Relaxed surfaces of Li5SiSb4 (P4/m)

Miller indices refer to the conventional cell with roughly a = 6.8 Å, c = 4.2 Å. A slab's termination, or an adsorbate's site, needn't be the most stable one. Unless it was free, the lattice is the bulk crystal's, which may come from another functional.

A (100) slab (20 Li, 16 Sb and 4 Si atoms), relaxed in r2SCAN:
40
Lattice="4.3308 0 0 0 13.6293 0 0 0 27.9093" pbc="T T F"
Li 2.165 9.93 7.581
Sb 0 1.323 8.083
Sb 0 7.968 8.086
Li 2.165 6.043 8.539
Li 2.165 13.118 8.558
Sb 0 11.217 9
Sb 0 3.978 9.182
Li 2.165 2.062 9.84
Li 2.165 8.613 9.986
Si 0 13.599 10.409
Si 0 6.944 10.486
Li 2.165 11.589 11.026
Li 2.165 4.855 11.164
Sb 0 9.391 11.842
Sb 0 2.691 11.921
Li 2.165 0.633 12.372
Li 2.165 7.385 12.547
Sb 0 12.413 13.135
Sb 0 5.363 13.262
Li 2.165 10.318 13.858
Li 2.165 3.311 14.051
Sb 0 8.266 14.647
Sb 0 1.217 14.774
Li 2.165 6.245 15.363
Li 2.165 12.996 15.538
Sb 0 10.938 15.988
Sb 0 4.239 16.067
Li 2.165 8.774 16.745
Li 2.165 2.041 16.883
Si 0 6.686 17.423
Si 0 0.03 17.5
Li 2.165 5.016 17.923
Li 2.165 11.567 18.07
Sb 0 9.652 18.727
Sb 0 2.412 18.909
Li 2.165 0.512 19.351
Li 2.165 7.586 19.371
Sb 0 5.661 19.823
Sb 0 12.306 19.826
Li 2.165 3.699 20.328

A (100) slab (10 Li, 8 Sb and 2 Si atoms), relaxed in r2SCAN with the first 8 atoms held:
20
Lattice="4.3308 0 0 0 6.8147 0 0 0 27.0969" pbc="T T F"
Sb 0 2.595 11.034
Li 2.165 0.636 11.679
Sb 0 5.516 12.33
Li 2.165 3.407 13.142
Sb 0 1.299 13.955
Li 2.165 6.178 14.605
Sb 0 4.22 15.251
Li 2.165 1.944 15.913
Sb 0 1.164 7.309
Li 2.165 6.064 7.832
Sb 0 3.943 8.328
Li 2.165 1.977 9.008
Si 0 0.012 9.688
Li 2.165 4.767 10.348
Si 0 0.009 16.643
Li 2.165 4.957 17.093
Sb 0 2.661 18.025
Li 2.165 0.65 18.469
Sb 0 5.62 19.05
Li 2.165 3.809 19.573

A (211) slab (25 Li, 20 Sb and 5 Si atoms), relaxed in r2SCAN:
50
Lattice="8.0744 0 0 3.4286 9.994 0 0 0 24.4879" pbc="T T F"
Sb 7.558 4.097 6.949
Sb 3.732 0.711 7.144
Sb 4.47 8.406 7.135
Sb 2.282 6.434 7.331
Li 7.381 7.422 7.315
Li 0.594 1.466 7.364
Li 2.855 3.543 7.401
Li 5.024 5.464 7.366
Li 9.751 9.474 7.439
Si 5.604 2.538 7.639
Sb 9.153 3.465 9.618
Si 3.281 5.343 9.647
Sb 6.796 1.327 9.703
Li 6.2 4.336 9.731
Sb 5.501 7.21 9.652
Li 1.729 0.26 9.807
Li 3.933 2.453 9.832
Li 10.826 8.173 9.823
Sb 7.985 9.286 9.788
Li 8.683 6.36 9.867
Li 3.905 6.971 12.129
Sb 2.237 2.002 12.222
Li 7.466 3.024 12.244
Li 1.775 5.08 12.171
Si 9.18 8.021 12.244
Sb 11.371 9.896 12.229
Li 5.082 0.968 12.317
Sb 4.621 4.046 12.266
Sb 6.989 6.145 12.259
Li 6.381 9.071 12.359
Li 9.677 9.682 14.621
Li 2.924 3.594 14.656
Li 5.128 5.788 14.681
Sb 10.375 6.756 14.7
Li 7.534 7.869 14.665
Si 3.576 0.704 14.841
Li 0.657 1.712 14.757
Sb 8.135 4.721 14.785
Sb 4.785 8.831 14.836
Sb 5.778 2.583 14.869
Si 1.253 3.51 16.849
Li 8.609 6.567 17.049
Li 1.833 0.584 17.122
Li 4.002 2.505 17.087
Li 6.264 4.582 17.124
Li 10.979 8.62 17.173
Sb 8.004 9.608 17.157
Sb 3.125 5.337 17.344
Sb 5.816 7.636 17.353
Sb 7.374 1.95 17.539

A (121) slab (50 Li, 40 Sb and 10 Si atoms), relaxed in r2SCAN:
100
Lattice="10.5657 0 0 5.2402 15.2749 0 0 0 26.7418" pbc="T T F"
Si 6.893 12.341 7.33
Li 12.189 12.091 7.513
Sb 7.933 7.268 7.593
Sb 10.582 14.775 7.639
Li 5.158 14.757 7.748
Li 2.515 7.135 7.928
Li 6.611 9.702 7.927
Sb 11.232 9.361 8.014
Sb 8.545 1.806 8.107
Li 3.659 1.799 8.347
Sb 4.53 12.104 8.416
Li 7.378 4.451 8.451
Li 9.336 11.563 8.465
Sb 1.81 4.376 8.6
Sb 7.904 14.258 8.797
Sb 5.325 6.948 8.95
Li 10.407 6.538 8.956
Li 13.025 14.301 9.299
Si 6.243 1.319 9.428
Si 8.934 8.99 9.354
Li 3.5 9.405 9.624
Li 0.922 1.414 9.914
Sb 9.765 3.8 9.964
Li 4.386 4.072 10.203
Li 6.932 11.595 10.152
Sb 12.163 11.557 10.294
Li 8.052 6.47 10.494
Li 10.496 14.006 10.55
Sb 2.449 6.3 10.717
Sb 4.991 13.959 10.741
Li 11.262 8.7 10.901
Li 8.611 1.129 11.024
Sb 6.153 8.872 11.011
Sb 3.606 1.257 11.195
Sb 6.96 3.629 11.509
Sb 9.541 11.191 11.528
Li 1.769 3.727 11.809
Li 4.276 11.406 11.88
Si 10.554 6.133 12.077
Li 5.337 6.204 12.141
Si 13.15 13.72 12.054
Li 7.876 13.758 12.102
Li 8.767 8.473 12.335
Li 6.146 0.772 12.426
Sb 1.096 1.034 12.811
Sb 3.701 8.69 12.799
Li 9.745 3.273 12.936
Li 12.243 10.907 13.116
Sb 4.425 3.374 13.184
Sb 8.061 5.659 13.339
Sb 6.9 11.075 13.403
Li 2.718 5.827 13.626
Sb 10.536 13.359 13.557
Li 5.216 13.461 13.806
Sb 8.624 0.425 13.931
Sb 11.26 8.044 13.943
Li 3.575 0.687 14.316
Li 6.194 8.261 14.407
Li 7.085 2.976 14.639
Li 9.624 10.529 14.601
Si 1.811 3.014 14.688
Si 4.407 10.601 14.665
Li 10.685 5.328 14.862
Li 13.192 13.006 14.933
Sb 5.42 5.543 15.214
Sb 8.001 13.104 15.232
Sb 6.115 0.201 15.547
Li 1.11 0.33 15.717
Sb 8.808 7.861 15.73
Li 3.699 8.034 15.84
Sb 9.97 2.774 16.001
Sb 12.513 10.433 16.025
Li 4.465 2.728 16.192
Li 6.909 10.264 16.248
Sb 2.798 5.177 16.448
Li 10.575 12.662 16.538
Li 8.029 5.138 16.59
Li 8.799 0.045 16.827
Sb 5.196 12.934 16.778
Li 11.461 7.328 17.118
Si 3.478 0.14 17.314
Li 1.936 2.432 17.443
Si 6.027 7.743 17.388
Sb 9.636 9.785 17.792
Li 4.554 10.196 17.786
Sb 7.057 2.475 17.945
Sb 13.152 12.357 18.142
Sb 10.431 4.629 18.325
Li 5.625 5.171 18.277
Li 7.583 12.283 18.291
Li 11.302 14.935 18.395
Sb 6.416 14.928 18.635
Sb 3.729 7.373 18.727
Li 8.35 7.031 18.815
Li 12.446 9.599 18.814
Li 9.803 1.976 18.994
Sb 4.379 1.959 19.103
Sb 7.028 9.465 19.149
Li 2.772 4.643 19.229
Si 8.068 4.393 19.412

A (120) slab (40 Li, 32 Sb and 8 Si atoms), relaxed in r2SCAN:
80
Lattice="4.3308 0 0 0 30.476 0 0 0 26.4704" pbc="T T F"
Li 2.165 1.877 7.348
Si 0 0.005 7.479
Li 2.165 18.109 7.593
Sb 0 4.238 7.894
Li 2.165 6.266 8.003
Sb 0 19.992 7.999
Li 2.165 21.869 8.174
Sb 0 8.161 8.351
Li 2.165 10.365 8.569
Sb 0 23.703 8.663
Sb 0 12.591 8.818
Li 2.165 26.035 8.821
Sb 0 28.277 8.827
Li 2.165 14.884 9.04
Sb 0 17.113 9.134
Li 2.165 30.055 9.213
Sb 0 1.782 9.463
Li 2.165 4.017 9.867
Si 0 6.06 9.943
Li 2.165 19.6 10.006
Si 0 21.523 10.243
Li 2.165 8 10.391
Li 2.165 23.411 10.65
Sb 0 10.448 10.761
Li 2.165 12.5 10.965
Sb 0 25.593 11.045
Sb 0 14.611 11.11
Li 2.165 27.669 11.34
Li 2.165 16.853 11.382
Li 2.165 1.41 11.739
Sb 0 29.65 11.666
Sb 0 19.071 11.989
Sb 0 3.639 12.066
Li 2.165 5.74 12.141
Li 2.165 21.159 12.373
Sb 0 7.747 12.569
Li 2.165 10.199 12.78
Sb 0 23.158 12.793
Si 0 12.143 13.11
Li 2.165 25.387 13.205
Li 2.165 14.232 13.266
Si 0 27.476 13.361
Sb 0 16.461 13.678
Li 2.165 29.42 13.69
Sb 0 1.396 13.902
Li 2.165 18.46 14.097
Li 2.165 3.403 14.329
Sb 0 5.504 14.405
Sb 0 20.548 14.481
Li 2.165 7.733 14.731
Sb 0 9.969 14.804
Li 2.165 11.95 15.13
Li 2.165 22.766 15.088
Sb 0 14.026 15.425
Sb 0 25.008 15.361
Li 2.165 27.119 15.505
Sb 0 29.171 15.709
Li 2.165 16.208 15.821
Li 2.165 1.143 16.08
Si 0 18.096 16.227
Si 0 3.083 16.527
Li 2.165 20.019 16.464
Li 2.165 5.126 16.604
Sb 0 7.361 17.008
Li 2.165 9.564 17.257
Sb 0 22.506 17.336
Li 2.165 24.734 17.43
Sb 0 11.342 17.643
Li 2.165 13.584 17.649
Sb 0 27.028 17.652
Sb 0 15.916 17.807
Li 2.165 29.254 17.901
Sb 0 0.982 18.119
Li 2.165 17.75 18.296
Li 2.165 2.877 18.467
Sb 0 19.627 18.472
Sb 0 4.904 18.577
Li 2.165 21.509 18.878
Si 0 9.138 18.992
Li 2.165 7.266 19.122

A (110) slab (15 Li, 12 Sb and 3 Si atoms), relaxed in r2SCAN with the first 10 atoms held:
30
Lattice="4.3308 0 0 0 9.6374 0 0 0 27.836" pbc="T T F"
Li 2.165 3.894 11.959
Sb 0 8.721 12.199
Sb 0 5.735 12.887
Li 2.165 0.925 13.128
Sb 0 2.753 14.036
Li 2.165 7.813 14.028
Si 0 0 14.953
Li 2.165 4.819 14.953
Li 2.165 1.825 15.877
Sb 0 6.884 15.869
Sb 0 4.115 7.517
Li 2.165 9.029 7.636
Sb 0 1.297 8.145
Li 2.165 5.786 8.368
Li 2.165 3.05 9.147
Sb 0 7.606 9.095
Si 0 5.028 10.028
Li 2.165 0.102 10.306
Sb 0 2.049 11.031
Li 2.165 6.748 11.07
Li 2.165 8.712 16.787
Sb 0 3.943 16.986
Li 2.165 5.811 17.739
Sb 0 0.814 17.825
Li 2.165 3.076 18.914
Sb 0 7.638 18.948
Si 0 4.554 19.615
Li 2.165 0.095 19.729
Li 2.165 6.071 20.38
Sb 0 2.065 20.481

A (201) slab (40 Li, 32 Sb and 8 Si atoms), relaxed in r2SCAN:
80
Lattice="11.021 0 0 0 13.6293 0 0 0 24.9915" pbc="T T F"
Sb 4.601 7.734 7.546
Si 0.102 13.537 7.458
Li 8.241 0.616 7.561
Li 7.6 7.502 7.579
Sb 5.158 1.186 7.83
Sb 10.444 2.333 7.826
Li 2.298 1.462 7.93
Li 1.961 8.968 7.911
Sb 9.914 9.323 8.011
Sb 4.445 10.53 8.287
Li 1.33 4.313 8.514
Li 2.057 12.062 8.48
Li 7.313 3.166 8.611
Sb 4.174 3.751 8.747
Li 7.26 10.355 8.656
Sb 9.466 12.133 8.933
Sb 9.05 5.445 9.051
Li 6.05 6.087 9.662
Si 3.77 -0.001 9.842
Si 3.361 7.365 9.776
Li 6.487 13.041 9.796
Li 0.145 7.458 9.925
Li 0.415 0.548 10.127
Sb 8.362 8.117 10.277
Li 5.571 8.853 10.514
Sb 8.53 1.281 10.642
Sb 2.707 9.723 10.621
Li 5.646 1.906 10.71
Sb 2.723 2.226 10.842
Li 10.604 3.556 10.905
Li 10.724 10.321 10.987
Sb 1.972 5.633 11.102
Sb 7.63 4.24 11.362
Sb 7.611 11.04 11.579
Li 4.697 11.638 11.65
Li 4.622 4.508 11.654
Li 9.452 6.286 12.288
Sb 1.64 12.642 12.289
Si 7.027 0.032 12.517
Si 6.587 6.783 12.474
Li 3.878 7.482 12.499
Li 9.737 12.962 12.493
Li 4.162 0.529 12.704
Sb 0.954 7.802 12.703
Li 8.993 2.307 13.337
Li 8.918 8.806 13.342
Sb 6.004 9.404 13.413
Sb 5.985 2.575 13.63
Sb 0.622 1.182 13.89
Li 2.89 10.123 14.005
Li 3.01 3.259 14.086
Sb 10.892 4.588 14.15
Li 7.968 4.909 14.281
Sb 5.084 5.533 14.35
Sb 10.908 10.721 14.371
Li 8.043 11.59 14.477
Sb 5.252 12.327 14.714
Li 2.179 6.267 14.865
Si 9.844 6.815 15.15
Li 2.449 12.986 15.066
Li 7.127 7.403 15.196
Si 10.254 13.079 15.215
Li 7.565 0.728 15.329
Sb 4.565 1.37 15.941
Sb 4.148 8.311 16.058
Sb 9.44 3.064 16.245
Li 6.355 10.089 16.335
Li 6.301 3.648 16.381
Li 1.264 2.502 16.477
Li 0.536 8.382 16.512
Sb 9.17 9.914 16.704
Sb 3.7 11.121 16.981
Li 0.296 5.353 17.062
Li 0.632 11.476 17.081
Sb 3.171 4.481 17.166
Sb 8.457 5.629 17.161
Li 5.374 6.199 17.431
Sb 9.014 12.71 17.446
Li 6.014 12.942 17.413
Si 2.492 6.907 17.533
